Relaxed point defects in MgAl2SiN4 (Pmn21)

Each is one defect in a periodic cell, named by the atoms that it adds and removes. Nearby atoms may have rearranged, and its site needn't be the most stable one. Unless it was free, the lattice is the bulk crystal's, which may come from another functional.

One interstitial N atom (Al16Mg8N33Si8, charge +2, atomic moments summing to 0.7 μB), loosely relaxed in r2SCAN:
65
Lattice="6.3249 5.3306 -4.9824 6.3249 -5.3306 -4.9824 -6.3249 5.3306 -4.9824" pbc="T T T"
N 6.303 4.228 -13.21
Al 4.751 3.52 -12.48
Al 7.894 3.601 -12.469
N 3.136 1.108 -10.694
N 9.477 1.097 -10.687
N 3.152 6.452 -10.7
N 1.331 3.534 -10.595
N 4.922 3.555 -10.588
N 7.719 3.566 -10.596
N 1.379 8.889 -10.582
Mg 3.133 4.454 -10.478
N 6.305 0.781 -10.397
Al 1.535 1.755 -9.978
Al 4.727 1.785 -9.978
Al 7.852 1.801 -9.97
Si 6.319 4.386 -9.97
Al 1.557 7.117 -9.978
N 2.609 4.254 -8.312
N 6.316 -1.04 -8.228
N -0.131 4.257 -8.225
N 6.371 4.261 -8.225
N 1.67 1.699 -8.078
N -1.785 1.794 -8.089
N 4.535 1.798 -8.084
N 8.063 1.8 -8.097
N -1.779 7.105 -8.09
N 1.764 7.131 -8.084
N 3.141 -0.732 -7.911
N 9.468 -0.759 -7.819
N 3.568 4.803 -7.83
Al 7.855 -1.784 -7.513
Al 4.737 -1.669 -7.483
Mg -0.091 0.783 -7.509
Mg 6.328 0.862 -7.523
Si 9.46 0.997 -7.47
Al -1.69 3.58 -7.479
Al 7.933 3.576 -7.475
Mg -0.015 6.196 -7.526
Si 3.13 0.96 -7.45
Al 1.188 3.327 -7.416
Al 4.972 3.445 -7.415
Si 3.211 6.6 -7.395
N 3.132 1.096 -5.715
N 4.887 -1.76 -5.61
N -1.423 3.58 -5.611
N 1.383 3.561 -5.607
N 4.894 3.554 -5.582
N 6.291 -4.567 -5.421
N -0.03 0.77 -5.399
N 6.308 0.776 -5.398
Al 4.761 -3.53 -4.976
Si 6.271 -0.933 -4.983
Mg 3.134 -0.845 -5.03
Al -1.581 1.813 -5.004
Al 1.551 1.762 -4.975
Al 4.72 1.758 -4.977
Si -0.033 4.413 -4.983
Si 6.315 4.393 -4.979
Mg -3.187 4.491 -5.036
Mg 3.14 4.468 -4.97
N 1.738 1.793 -3.108
N -1.725 1.898 -3.114
N 3.122 -0.732 -2.918
Mg -0.008 0.878 -2.551
Si 3.139 0.97 -2.474

One interstitial Al atom (Al17Mg8N32Si8, charge +3), loosely relaxed in r2SCAN:
65
Lattice="6.3249 5.3306 -4.9824 6.3249 -5.3306 -4.9824 -6.3249 5.3306 -4.9824" pbc="T T T"
N 6.329 3.996 -13.281
Al 4.721 3.498 -12.473
Al 7.937 3.5 -12.472
Si 3.192 6.295 -12.426
N 3.159 1.062 -10.682
N 9.497 1.064 -10.68
N 3.167 6.413 -10.693
N 4.933 3.558 -10.608
N 7.722 3.56 -10.607
N 1.426 8.835 -10.644
N 1.412 3.555 -10.536
N 6.329 0.777 -10.399
Mg 3.199 4.478 -10.079
Al 1.587 1.78 -9.977
Al 4.748 1.783 -9.98
Al 7.907 1.785 -9.979
Si 6.327 4.4 -10.016
Al 1.576 7.08 -9.966
Si 0.003 4.369 -9.933
N 6.328 4.305 -8.266
N 6.328 -1.046 -8.21
Mg 0.001 0.554 -8.082
N 4.515 1.796 -8.108
N 8.14 1.795 -8.107
N 0.002 4.194 -8.137
N -1.794 7.072 -8.089
N 1.801 7.074 -8.088
N -1.635 1.832 -8.003
N 1.642 1.832 -8.007
N 3.266 4.632 -7.96
N 3.144 -0.743 -7.905
N 9.513 -0.744 -7.905
Al -1.759 3.71 -7.617
Al 1.764 3.71 -7.617
Mg 6.327 0.905 -7.513
Al 4.767 3.563 -7.532
Al 7.888 3.562 -7.532
Mg 0.004 6.232 -7.537
Al 4.742 -1.723 -7.448
Al 7.914 -1.725 -7.448
Si 3.137 0.966 -7.444
Si -3.195 6.307 -7.445
Si 3.201 6.308 -7.443
Al 0.003 2.434 -6.666
N 3.165 1.082 -5.71
N -1.334 3.486 -5.689
N 1.34 3.486 -5.69
N 4.907 3.504 -5.662
N 4.919 -1.777 -5.554
N 0.002 0.868 -5.503
N 6.329 0.737 -5.366
N 6.329 -4.628 -5.295
Mg 3.133 -0.852 -5.098
Al 4.744 -3.55 -4.994
Al 4.756 1.749 -4.985
Si 6.329 4.241 -5.05
Mg -3.172 4.446 -5.041
Mg 3.179 4.446 -5.043
Al -1.66 1.737 -4.874
Al 1.666 1.737 -4.877
Si 0.003 4.446 -4.947
N 3.063 -0.699 -2.98
N -1.723 1.828 -3.039
N 1.729 1.826 -3.042
Mg 0.003 0.864 -2.465

One interstitial Al atom (Al17Mg8N32Si8, charge +2, atomic moments summing to 0.6 μB), loosely relaxed in r2SCAN:
65
Lattice="6.3249 5.3306 -4.9824 6.3249 -5.3306 -4.9824 -6.3249 5.3306 -4.9824" pbc="T T T"
N 6.328 4.169 -13.257
Al 4.741 3.56 -12.478
Al 7.915 3.56 -12.478
N 3.232 1.045 -10.7
N 9.424 1.045 -10.7
N 3.145 6.404 -10.719
N 1.408 3.568 -10.571
N 4.939 3.579 -10.594
N 7.719 3.578 -10.594
N 1.423 8.862 -10.616
N 6.328 0.762 -10.408
Al 1.645 1.782 -10.074
Mg 3.176 4.467 -10.063
Al 4.773 1.797 -9.967
Al 7.883 1.796 -9.967
Si 6.329 4.395 -9.951
Al 1.557 7.093 -9.987
N 6.328 -1.081 -8.2
Mg 0.002 0.804 -8.194
N -1.833 1.793 -8.189
N 1.837 1.793 -8.187
N 0.003 4.283 -8.218
N 6.328 4.255 -8.216
N 4.596 1.786 -8.095
N 8.059 1.786 -8.095
N -1.753 7.116 -8.107
N 1.759 7.116 -8.107
N 3.169 -0.759 -7.917
N 9.487 -0.759 -7.917
N 3.194 4.596 -7.935
Al -1.66 3.592 -7.647
Al 1.666 3.593 -7.648
Al 4.728 -1.738 -7.453
Al 7.928 -1.738 -7.452
Mg 6.328 0.878 -7.512
Si 3.194 0.954 -7.496
Si 9.46 0.954 -7.496
Al 4.748 3.557 -7.505
Al 7.908 3.557 -7.505
Mg 0.003 6.222 -7.542
Si -3.114 6.284 -7.444
Si 3.12 6.284 -7.444
Al 0.005 2.322 -6.35
N 3.187 1.073 -5.736
N 4.924 -1.763 -5.589
N -1.343 3.455 -5.625
N 1.351 3.455 -5.626
N 4.908 3.532 -5.633
N 6.328 -4.581 -5.367
N 6.328 0.762 -5.424
N 0.004 0.862 -5.204
Al 4.686 -3.548 -5.092
Mg 3.156 -0.864 -5.08
Mg -3.157 4.447 -5.05
Mg 3.163 4.446 -5.051
Si 6.328 -0.933 -4.988
Al 4.775 1.762 -5.004
Si 6.328 4.305 -5.041
Si 0.003 4.445 -4.922
Al -1.752 1.71 -4.797
Al 1.76 1.71 -4.796
N 3.137 -0.735 -2.952
N -1.78 1.799 -2.986
N 1.785 1.799 -2.985
Mg 0.003 0.856 -2.539

One interstitial Si atom (Al16Mg8N32Si9, charge +4), loosely relaxed in r2SCAN:
65
Lattice="6.3249 5.3306 -4.9824 6.3249 -5.3306 -4.9824 -6.3249 5.3306 -4.9824" pbc="T T T"
N 6.324 4.226 -13.161
Al 4.74 3.506 -12.46
Al 7.909 3.507 -12.46
Si 3.262 6.274 -12.428
Al 1.639 1.81 -10.787
N 3.254 1.038 -10.741
N 9.394 1.038 -10.74
N 1.411 3.616 -10.65
N 3.214 6.45 -10.68
N 4.928 3.557 -10.573
N 7.721 3.556 -10.573
N 1.403 8.943 -10.556
N 6.324 0.793 -10.394
Mg 3.175 4.477 -10.025
Al 1.58 7.133 -10.006
Al 4.744 1.782 -9.947
Al 7.903 1.781 -9.947
Si 0 9.708 -9.892
Si 6.325 4.269 -9.846
Si 0.002 2.094 -8.754
N 0 3.931 -8.338
N 6.323 -0.992 -8.2
N 4.438 1.788 -8.074
N 8.209 1.787 -8.074
N 6.324 4.097 -8.134
N -1.727 7.084 -8.136
N 1.726 7.085 -8.135
N 3.091 -0.741 -7.886
N 9.557 -0.741 -7.887
N -1.499 1.739 -7.937
N 1.496 1.739 -7.929
N 3.138 4.544 -7.92
Al 4.713 -1.613 -7.551
Al 7.934 -1.611 -7.553
Mg 6.323 0.969 -7.553
Si -3.051 6.228 -7.492
Mg 0 6.195 -7.536
Si 3.051 6.229 -7.492
Si 3.06 0.944 -7.444
Al 4.694 3.537 -7.439
Al 7.955 3.537 -7.439
Al -1.657 3.555 -7.358
Al 1.656 3.556 -7.356
Mg -0.006 0.487 -6.99
Al 4.684 -3.52 -5.795
N 4.913 -1.713 -5.666
N 3.112 1.119 -5.696
N 4.922 3.613 -5.574
N -1.413 3.578 -5.506
N 1.412 3.579 -5.504
N 6.325 0.797 -5.421
N 6.326 -4.364 -5.276
Si 6.325 -0.894 -5.108
Mg 3.149 -0.854 -5.043
N -0.001 0.753 -5.042
Al 4.745 1.802 -5.024
Mg -3.193 4.514 -4.978
Mg 3.192 4.513 -4.978
Al -1.599 1.82 -4.872
Al 1.597 1.819 -4.873
Si -0.001 4.438 -4.945
N 3.186 -0.787 -2.938
Mg -0.002 0.762 -2.886
N -1.776 1.805 -2.895
N 1.775 1.805 -2.895

One interstitial Si atom (Al16Mg8N32Si9, charge +3, atomic moments summing to 0.6 μB), loosely relaxed in r2SCAN:
65
Lattice="6.3249 5.3306 -4.9824 6.3249 -5.3306 -4.9824 -6.3249 5.3306 -4.9824" pbc="T T T"
N 6.324 4.224 -13.224
Al 4.749 3.507 -12.486
Al 7.899 3.507 -12.486
Si 3.262 6.279 -12.419
N 3.196 1.063 -10.721
N 9.453 1.063 -10.722
N 1.424 3.632 -10.651
N 3.22 6.429 -10.676
Al 1.527 1.777 -10.624
N 4.929 3.55 -10.598
N 7.721 3.55 -10.598
N 1.421 8.855 -10.57
N 6.325 0.798 -10.384
Al 4.729 1.781 -9.962
Al 7.921 1.781 -9.962
Mg 3.187 4.466 -10.022
Al 1.59 7.093 -9.989
Si 6.324 4.267 -9.873
Si -0.003 2.309 -8.643
N 6.325 -0.986 -8.184
N -0.002 4.089 -8.235
N 6.324 4.063 -8.171
N 4.43 1.783 -8.09
N 8.218 1.782 -8.089
N -1.74 7.073 -8.114
N 1.738 7.073 -8.114
N 3.078 -0.731 -7.897
N 9.57 -0.731 -7.896
N -1.504 1.792 -7.898
N 1.503 1.793 -7.904
N 3.171 4.569 -7.907
Mg 6.324 0.972 -7.554
Al 4.705 -1.632 -7.547
Al 7.943 -1.634 -7.546
Mg -0.001 6.187 -7.53
Si -3.108 6.267 -7.475
Si 3.106 6.266 -7.475
Si 3.062 0.949 -7.438
Al 4.703 3.521 -7.444
Al 7.946 3.521 -7.444
Al -1.689 3.625 -7.315
Al 1.686 3.625 -7.317
Mg 0.001 0.49 -7.058
Al 4.798 -3.554 -5.651
N 4.899 -1.698 -5.67
N 3.103 1.099 -5.695
N 4.903 3.525 -5.588
N -1.421 3.595 -5.483
N 1.419 3.595 -5.485
N 6.324 0.789 -5.418
Si 6.324 -0.899 -5.105
N 0 0.74 -5.084
Mg 3.137 -0.864 -5.04
Al 4.734 1.763 -5.007
Si 6.324 4.33 -5.009
Mg -3.224 4.514 -4.98
Mg 3.223 4.514 -4.979
Al -1.589 1.814 -4.878
Al 1.588 1.814 -4.878
Si -0.001 4.446 -4.924
N 1.767 1.828 -2.951
N 3.152 -0.762 -2.924
N -1.768 1.827 -2.949
Mg 0.001 0.737 -2.821
N 0 0.666 -0.652

N in place of one Mg atom (Al16Mg7N33Si8, charge +1), loosely relaxed in r2SCAN:
64
Lattice="6.3249 5.3306 -4.9824 6.3249 -5.3306 -4.9824 -6.3249 5.3306 -4.9824" pbc="T T T"
N 6.291 4.253 -13.228
Al 7.882 3.635 -12.456
Al 4.749 3.559 -12.449
N 3.157 1.077 -10.708
N 9.483 1.073 -10.676
N 3.167 6.402 -10.675
N 1.389 3.549 -10.58
N 4.909 3.543 -10.574
N 7.719 3.553 -10.577
N 1.406 8.875 -10.568
N 6.328 0.767 -10.367
Al 1.556 1.757 -9.972
Al 4.736 1.772 -9.962
Al 7.901 1.785 -9.981
Si 0.004 4.392 -9.955
Mg 3.157 4.424 -9.965
Si 6.312 4.358 -9.942
Al 1.552 7.121 -9.937
N 6.318 -1.07 -8.196
N 6.333 4.165 -8.198
N -0.001 4.274 -8.205
N 1.805 1.838 -8.135
N 4.553 1.78 -8.083
N 8.171 1.79 -8.091
N -1.751 7.112 -8.083
N 1.753 7.151 -8.066
N -1.502 1.57 -8.002
N 9.473 -0.79 -7.896
N 3.15 -0.741 -7.885
N 3.149 4.59 -7.873
N -0.48 1.071 -7.585
Al 7.883 -1.81 -7.473
Al 4.715 -1.723 -7.478
Mg 6.314 0.888 -7.536
Si 3.134 0.967 -7.462
Al 1.572 3.545 -7.467
Al 4.722 3.548 -7.468
Al 7.929 3.562 -7.455
Mg 0.016 6.234 -7.511
Si -3.159 6.301 -7.464
Si 3.134 6.294 -7.454
Si 9.352 0.819 -7.368
Al -1.553 3.745 -7.403
N 3.151 1.089 -5.717
N 4.912 -1.768 -5.574
N -1.419 3.549 -5.571
N 4.911 3.545 -5.596
N 1.385 3.551 -5.588
N 6.343 -4.591 -5.513
N 6.329 0.767 -5.412
Al 4.82 -3.584 -5.295
N -0.036 0.758 -5.185
Mg 3.141 -0.847 -5.043
Al 1.553 1.764 -5.014
Al 4.741 1.775 -4.988
Si 0.005 4.385 -4.955
Mg 3.152 4.447 -5.049
Si 6.314 4.386 -4.997
Mg -3.187 4.488 -4.997
Al -1.575 1.778 -4.925
N 1.776 1.782 -3.121
N -1.779 1.813 -3.036
N 3.177 -0.77 -2.919
Mg 0.02 0.82 -2.682

N in place of one Mg atom (Al16Mg7N33Si8, charge +3), loosely relaxed in r2SCAN:
64
Lattice="6.3249 5.3306 -4.9824 6.3249 -5.3306 -4.9824 -6.3249 5.3306 -4.9824" pbc="T T T"
N 6.203 4.674 -12.983
Al 4.6 3.532 -12.418
Al 7.96 3.639 -12.418
Si 3.113 6.172 -12.365
N 3.152 1.091 -10.729
N 9.526 1.105 -10.683
N 3.109 6.394 -10.668
N 1.393 3.543 -10.585
N 4.868 3.514 -10.58
N 7.737 3.553 -10.577
N 1.359 8.923 -10.503
N 6.341 0.77 -10.336
Al 4.733 1.743 -9.959
Al 1.58 1.784 -9.97
Al 7.935 1.774 -9.972
Si 6.294 4.263 -10.024
Si -0.001 4.381 -9.961
Mg 3.122 4.448 -9.952
Al 1.522 7.119 -9.936
N 6.327 4.305 -8.28
N 6.309 -1.084 -8.189
N 0.003 4.258 -8.212
N 1.795 1.804 -8.106
N 4.552 1.824 -8.075
N 8.221 1.831 -8.087
N -1.746 7.135 -8.099
N 1.728 7.19 -8.055
N 9.428 -0.795 -7.91
N 3.174 -0.742 -7.9
N -1.434 1.449 -7.9
N 3.138 4.6 -7.861
Mg 6.348 0.871 -7.55
Al 4.732 -1.775 -7.462
Al 7.864 -1.818 -7.483
Si 3.174 0.952 -7.46
Al 1.57 3.564 -7.479
Al 4.721 3.605 -7.474
Al 7.934 3.6 -7.462
Mg 0.003 6.196 -7.489
Si 3.152 6.314 -7.458
Al -1.513 3.583 -7.423
N -0.374 0.617 -7.348
N -0.182 0.672 -5.911
N 3.178 1.07 -5.725
N 4.913 -1.81 -5.551
N -1.415 3.562 -5.574
N 1.373 3.551 -5.604
N 6.352 -4.527 -5.46
N 4.926 3.595 -5.548
N 6.319 0.764 -5.422
Al 1.644 1.818 -5.062
Mg 3.13 4.483 -5.061
Al 4.815 -3.591 -5.01
Mg 3.178 -0.863 -5.005
Al -1.675 1.824 -5.015
Al 4.767 1.781 -4.999
Mg -3.17 4.499 -5.028
Si 6.294 4.493 -5.019
Si -0.008 4.383 -4.943
N 1.741 1.733 -3.186
N -1.751 1.775 -3.147
N 3.211 -0.797 -2.895
Mg -0.004 0.888 -2.539
Si 3.171 0.937 -2.503

N in place of one Mg atom (Al16Mg7N33Si8, charge -1), loosely relaxed in r2SCAN:
64
Lattice="6.3249 5.3306 -4.9824 6.3249 -5.3306 -4.9824 -6.3249 5.3306 -4.9824" pbc="T T T"
N 6.314 4.248 -13.278
Al 7.888 3.651 -12.462
Al 4.75 3.724 -12.429
N 5.5 6.024 -12.395
Si 3.121 6.211 -12.422
N 3.176 1.075 -10.702
N 9.489 1.097 -10.682
N 3.143 6.407 -10.689
N 1.39 3.549 -10.585
N 7.715 3.571 -10.576
N 1.417 8.883 -10.582
N 4.92 3.566 -10.546
N 6.33 0.756 -10.386
Al 4.753 1.781 -9.964
Al 7.896 1.789 -9.973
Si 0.005 4.384 -9.952
Mg 3.146 4.454 -9.981
Al 1.567 1.757 -9.946
Si 6.32 4.391 -9.911
Al 1.565 7.121 -9.948
N 6.311 -1.09 -8.209
N 6.342 4.185 -8.173
N 0.011 4.262 -8.207
N -1.736 1.635 -8.096
N 4.615 1.771 -8.079
N 8.11 1.788 -8.09
N 1.877 1.858 -8.144
N -1.741 7.176 -8.063
N 1.743 7.161 -8.065
N 9.417 -0.784 -7.919
N 3.168 -0.737 -7.892
N 3.157 4.603 -7.877
Al 4.719 -1.751 -7.468
Al 7.896 -1.804 -7.48
Mg 6.344 0.864 -7.52
Si 3.165 0.989 -7.479
Al -1.534 3.539 -7.479
Al 1.586 3.526 -7.481
Al 4.73 3.55 -7.481
Al 7.943 3.556 -7.471
Mg -0.006 6.222 -7.521
Si -3.126 6.304 -7.462
Si 3.144 6.314 -7.451
N 3.176 1.099 -5.719
N 4.917 -1.778 -5.575
N -1.401 3.526 -5.605
N 1.398 3.549 -5.596
N 4.915 3.563 -5.613
N 6.34 -4.569 -5.511
N 6.325 0.769 -5.394
Al 4.806 -3.585 -5.064
N -0.004 0.776 -5.1
Mg 3.158 -0.839 -5.044
Al -1.573 1.752 -4.97
Al 1.569 1.765 -5.006
Al 4.751 1.804 -4.965
Si 0.001 4.369 -4.975
Si 6.326 4.407 -5.029
Mg -3.153 4.475 -5.029
Mg 3.15 4.466 -5.049
N -1.798 1.821 -3.08
N 1.8 1.78 -3.108
N 3.21 -0.778 -2.922
Mg 0.006 0.855 -2.682

N in place of one Mg atom (Al16Mg7N33Si8, charge -3), loosely relaxed in r2SCAN:
64
Lattice="6.3249 5.3306 -4.9824 6.3249 -5.3306 -4.9824 -6.3249 5.3306 -4.9824" pbc="T T T"
N 6.348 4.109 -13.263
Al 7.896 3.596 -12.456
Al 4.793 3.636 -12.447
Si 3.155 6.267 -12.44
N 3.171 1.094 -10.682
N 9.478 1.071 -10.74
N 3.069 6.393 -10.695
N 1.403 3.549 -10.57
N 7.753 3.539 -10.56
N 4.945 3.562 -10.553
N 1.411 8.872 -10.589
N 6.345 0.77 -10.395
Al 4.764 1.773 -9.956
Al 7.914 1.765 -9.962
Si -0.006 4.37 -9.959
Mg 3.162 4.467 -9.994
Si 0.004 9.71 -9.953
Al 1.55 1.748 -9.936
Si 6.361 4.369 -9.896
Al 1.549 7.12 -9.937
N -2.032 1.879 -8.323
N 6.364 -1.073 -8.191
N 6.332 4.13 -8.16
N 0 4.25 -8.22
N 4.612 1.743 -8.072
N 8.028 1.737 -8.079
N 1.89 1.828 -8.14
N -1.746 7.129 -8.05
N 1.75 7.113 -8.07
N 3.165 -0.761 -7.891
N 9.501 -0.768 -7.899
N 3.158 4.558 -7.897
Al 4.738 -1.794 -7.553
Al 7.943 -1.775 -7.458
Mg 6.323 0.848 -7.478
Si 3.163 0.954 -7.471
Al 1.556 3.488 -7.483
Al 4.725 3.524 -7.468
Al 7.942 3.52 -7.468
Mg 0 6.189 -7.527
Si 3.17 6.286 -7.504
Al -1.481 3.423 -7.394
Si -3.14 6.282 -7.439
N -1.001 1.532 -7.163
N 4.944 -1.777 -5.662
N 3.187 1.073 -5.708
N 1.399 3.549 -5.588
N 4.906 3.545 -5.599
N 6.336 -4.59 -5.501
N -1.433 3.653 -5.498
N 6.304 0.765 -5.374
Al -1.487 1.715 -5.3
Al 4.783 -3.581 -5.11
Mg 3.2 -0.883 -5
N 0.094 0.728 -5.004
Al 1.593 1.761 -4.98
Si 0.002 4.394 -4.951
Mg -3.188 4.486 -5.02
Mg 3.165 4.48 -5.041
Al 4.748 1.791 -4.947
N -1.788 1.784 -3.157
N 1.824 1.817 -3.081
N 3.185 -0.764 -2.881
Mg 0.007 0.84 -2.764

N in place of one Mg atom (Al16Mg7N33Si8, charge -5), loosely relaxed in r2SCAN:
64
Lattice="6.3249 5.3306 -4.9824 6.3249 -5.3306 -4.9824 -6.3249 5.3306 -4.9824" pbc="T T T"
N 6.258 4.145 -13.233
Al 4.713 3.538 -12.451
Al 7.82 3.637 -12.468
Si 3.168 6.254 -12.431
N 3.134 0.991 -10.877
N 1.292 3.597 -10.778
N 3.1 6.36 -10.655
N 9.43 1.152 -10.641
N 4.847 3.515 -10.56
N 7.645 3.552 -10.576
N 1.38 8.833 -10.578
N 6.186 0.786 -10.37
Al 1.584 1.805 -10.223
Al 7.786 1.769 -9.953
Mg 3.056 4.311 -9.912
Si 6.226 4.332 -9.89
Al 1.532 7.09 -9.9
Si -0.012 9.717 -9.93
Al 4.428 1.819 -9.771
N 2.614 2.347 -8.834
N 6.23 -1.043 -8.221
N 0.142 4.132 -8.244
N 6.282 4.096 -8.158
N -1.805 1.661 -8.134
N 8.059 1.722 -8.068
N -1.807 7.096 -8.138
N 3.035 -0.676 -7.985
N 1.684 7.109 -8.02
N 9.459 -0.779 -7.89
N 4.666 1.688 -7.856
N 3.255 4.686 -7.805
Al 7.855 -1.756 -7.623
Al 4.622 -1.64 -7.472
Si 2.89 1.122 -7.497
Al 1.778 3.473 -7.518
Al 7.897 3.515 -7.488
Mg -0.126 6.075 -7.51
Mg 6.356 0.822 -7.429
Al 4.725 3.495 -7.421
Si 3.115 6.356 -7.385
Al -0.54 2.602 -7.28
N 1.12 1.717 -7.065
N 3.156 1.057 -5.692
N 4.861 -1.749 -5.59
N -1.276 3.38 -5.638
N 4.898 3.569 -5.566
N 6.313 -4.57 -5.492
N 1.464 3.744 -5.501
N 6.313 0.745 -5.325
Mg -3.097 4.398 -5.325
Al 1.444 1.757 -5.204
Al 4.744 -3.546 -4.967
Si 6.303 -0.985 -4.974
Mg 3.1 -0.862 -4.982
N -0.177 0.695 -4.959
Al 4.711 1.767 -5.02
Si -0.014 4.414 -4.972
Mg 3.2 4.54 -4.991
Al -1.669 1.716 -4.869
N 1.709 1.84 -3.198
N 2.929 -0.725 -2.999
N -1.87 1.911 -3.018
Mg -0.038 0.824 -2.755
Si 3.078 0.919 -2.624

N in place of one Mg atom (Al16Mg7N33Si8, charge +2, atomic moments summing to 0.7 μB), loosely relaxed in r2SCAN:
64
Lattice="6.3249 5.3306 -4.9824 6.3249 -5.3306 -4.9824 -6.3249 5.3306 -4.9824" pbc="T T T"
N 6.19 4.625 -13.001
Al 4.623 3.549 -12.421
Al 7.937 3.656 -12.428
Si 3.134 6.179 -12.374
N 3.152 1.088 -10.731
N 9.52 1.107 -10.679
N 3.101 6.391 -10.666
N 1.385 3.539 -10.593
N 4.864 3.511 -10.573
N 7.724 3.561 -10.58
N 1.359 8.922 -10.504
N 6.339 0.764 -10.352
Al 4.738 1.746 -9.957
Al 1.58 1.783 -9.962
Al 7.924 1.78 -9.971
Si 6.28 4.297 -10.026
Si -0.002 4.379 -9.959
Mg 3.117 4.445 -9.963
Al 1.526 7.119 -9.935
N 6.326 4.314 -8.277
N 6.307 -1.086 -8.194
N 0.006 4.253 -8.212
N 1.854 1.835 -8.119
N 4.596 1.815 -8.067
N 8.208 1.826 -8.084
N -1.75 7.136 -8.096
N 1.727 7.194 -8.052
N 9.423 -0.802 -7.902
N 3.176 -0.739 -7.902
N -1.506 1.472 -7.906
N 3.145 4.605 -7.863
Al 4.729 -1.775 -7.464
Al 7.869 -1.824 -7.492
Mg 6.364 0.865 -7.538
Si 3.196 0.962 -7.464
Al 1.578 3.564 -7.478
Al 4.732 3.602 -7.472
Al 7.924 3.598 -7.463
Mg -0.003 6.193 -7.498
Si 3.152 6.319 -7.455
N -0.329 0.663 -7.37
Al -1.514 3.552 -7.434
N -0.16 0.684 -5.848
N 3.178 1.075 -5.727
N 4.909 -1.807 -5.552
N -1.412 3.549 -5.579
N 1.377 3.547 -5.604
N 4.927 3.596 -5.546
N 6.347 -4.527 -5.446
N 6.317 0.764 -5.413
Al 1.6 1.785 -5.092
Mg 3.129 4.478 -5.05
Al 4.808 -3.588 -4.985
Mg 3.17 -0.86 -5.012
Al -1.662 1.798 -5.021
Al 4.76 1.784 -4.996
Si -0.006 4.377 -4.951
Mg -3.166 4.492 -5.035
Si 6.294 4.492 -4.981
N 1.735 1.725 -3.194
N -1.754 1.778 -3.144
N 3.21 -0.803 -2.898
Mg -0.008 0.887 -2.524
Si 3.168 0.936 -2.509

N in place of one Mg atom (Al16Mg7N33Si8, charge -2, atomic moments summing to 0.7 μB), loosely relaxed in r2SCAN:
64
Lattice="6.3249 5.3306 -4.9824 6.3249 -5.3306 -4.9824 -6.3249 5.3306 -4.9824" pbc="T T T"
N 6.323 4.159 -13.239
Al 4.772 3.59 -12.46
Al 7.883 3.607 -12.459
N 3.171 1.077 -10.694
N 9.503 1.077 -10.711
N 3.12 6.372 -10.725
N 1.403 3.543 -10.57
N 4.935 3.549 -10.565
N 7.741 3.53 -10.569
N 1.418 8.866 -10.58
N 6.346 0.768 -10.389
Al 4.756 1.766 -9.96
Al 7.914 1.766 -9.986
Mg 3.165 4.446 -9.976
Al 1.553 1.743 -9.947
Si 6.352 4.351 -9.901
Al 1.578 7.107 -9.949
Si 0.001 9.707 -9.948
N 6.346 -1.081 -8.188
N -1.907 1.73 -8.184
N 6.333 4.112 -8.164
N 0.012 4.312 -8.233
N 4.594 1.747 -8.081
N 8.057 1.747 -8.105
N 1.858 1.817 -8.141
N -1.744 7.108 -8.067
N 1.767 7.125 -8.075
N 3.16 -0.761 -7.872
N 9.468 -0.812 -7.915
N 3.155 4.562 -7.876
Al 4.73 -1.796 -7.525
Al 7.915 -1.808 -7.458
Mg 6.316 0.858 -7.513
Si 9.39 0.864 -7.468
Si 3.152 0.96 -7.473
Al 1.533 3.486 -7.484
Al 4.722 3.52 -7.464
Al 7.941 3.525 -7.462
Mg 0.022 6.226 -7.521
Si -3.144 6.278 -7.45
Si 3.18 6.29 -7.491
Al -1.502 3.598 -7.42
N -0.93 1.798 -7.148
N 3.184 1.082 -5.714
N 4.94 -1.786 -5.624
N 1.38 3.536 -5.589
N 4.912 3.539 -5.595
N 6.338 -4.597 -5.499
N -1.445 3.656 -5.511
N 6.327 0.771 -5.413
Al -1.476 1.725 -5.232
Al 4.805 -3.585 -5.072
Mg 3.155 4.455 -5.068
Mg 3.177 -0.871 -5.047
Si 6.331 -0.944 -4.987
N 0.09 0.709 -5.026
Al 1.59 1.75 -4.982
Al 4.759 1.779 -4.968
Mg -3.194 4.487 -4.988
Si -0.001 4.391 -4.947
N -1.78 1.786 -3.164
N 1.811 1.79 -3.085
N 3.19 -0.778 -2.914
Mg 0.003 0.819 -2.754

N in place of one Mg atom (Al16Mg7N33Si8, charge -4, atomic moments summing to 0.7 μB), loosely relaxed in r2SCAN:
64
Lattice="6.3249 5.3306 -4.9824 6.3249 -5.3306 -4.9824 -6.3249 5.3306 -4.9824" pbc="T T T"
N 6.288 4.137 -13.251
Al 4.739 3.571 -12.459
Al 7.853 3.617 -12.477
N 3.16 1.073 -10.798
N 9.447 1.105 -10.69
N 1.347 3.568 -10.683
N 3.127 6.402 -10.682
N 4.88 3.514 -10.565
N 7.682 3.55 -10.578
N 1.391 8.848 -10.583
N 6.265 0.772 -10.417
Al 1.562 1.771 -10.1
Al 4.689 1.752 -9.955
Al 7.85 1.764 -9.967
Mg 3.102 4.405 -9.984
Si -0.009 9.708 -9.953
Si 6.267 4.33 -9.876
Al 1.543 7.106 -9.93
N 2.218 2.028 -8.448
N 6.266 -1.045 -8.193
N -1.926 1.764 -8.224
N 6.287 4.071 -8.152
N 0.079 4.234 -8.246
N 4.682 1.709 -8.059
N 8.03 1.724 -8.079
N -1.804 7.113 -8.124
N 1.711 7.106 -8.056
N 3.124 -0.757 -7.984
N 9.479 -0.766 -7.858
N 3.185 4.6 -7.872
Al 7.885 -1.764 -7.567
Al 4.681 -1.731 -7.476
Mg 6.348 0.839 -7.455
Si 9.475 0.948 -7.472
Si 3.185 0.956 -7.547
Al 4.7 3.5 -7.463
Al 7.906 3.515 -7.483
Mg -0.083 6.135 -7.548
Al 1.625 3.459 -7.402
Si 3.118 6.292 -7.432
Al -0.823 2.848 -7.338
N 0.646 1.84 -6.944
N 3.15 1.066 -5.788
N 4.889 -1.752 -5.605
N -1.324 3.458 -5.58
N 4.896 3.545 -5.6
N 6.313 -4.587 -5.51
N 1.498 3.746 -5.453
N 6.303 0.765 -5.374
Mg -3.119 4.434 -5.287
Al 1.419 1.763 -5.232
Al 4.746 -3.56 -5.021
Si 6.312 -0.964 -4.976
Mg 3.131 -0.867 -4.95
Al 4.702 1.776 -5.001
Mg 3.225 4.535 -4.96
N -0.142 0.68 -4.901
Al -1.625 1.726 -4.886
Si 0.014 4.407 -4.948
N 1.735 1.849 -3.19
N -1.844 1.84 -3.026
N 2.955 -0.697 -2.945
Mg -0.004 0.803 -2.746
Si 3.082 0.955 -2.572
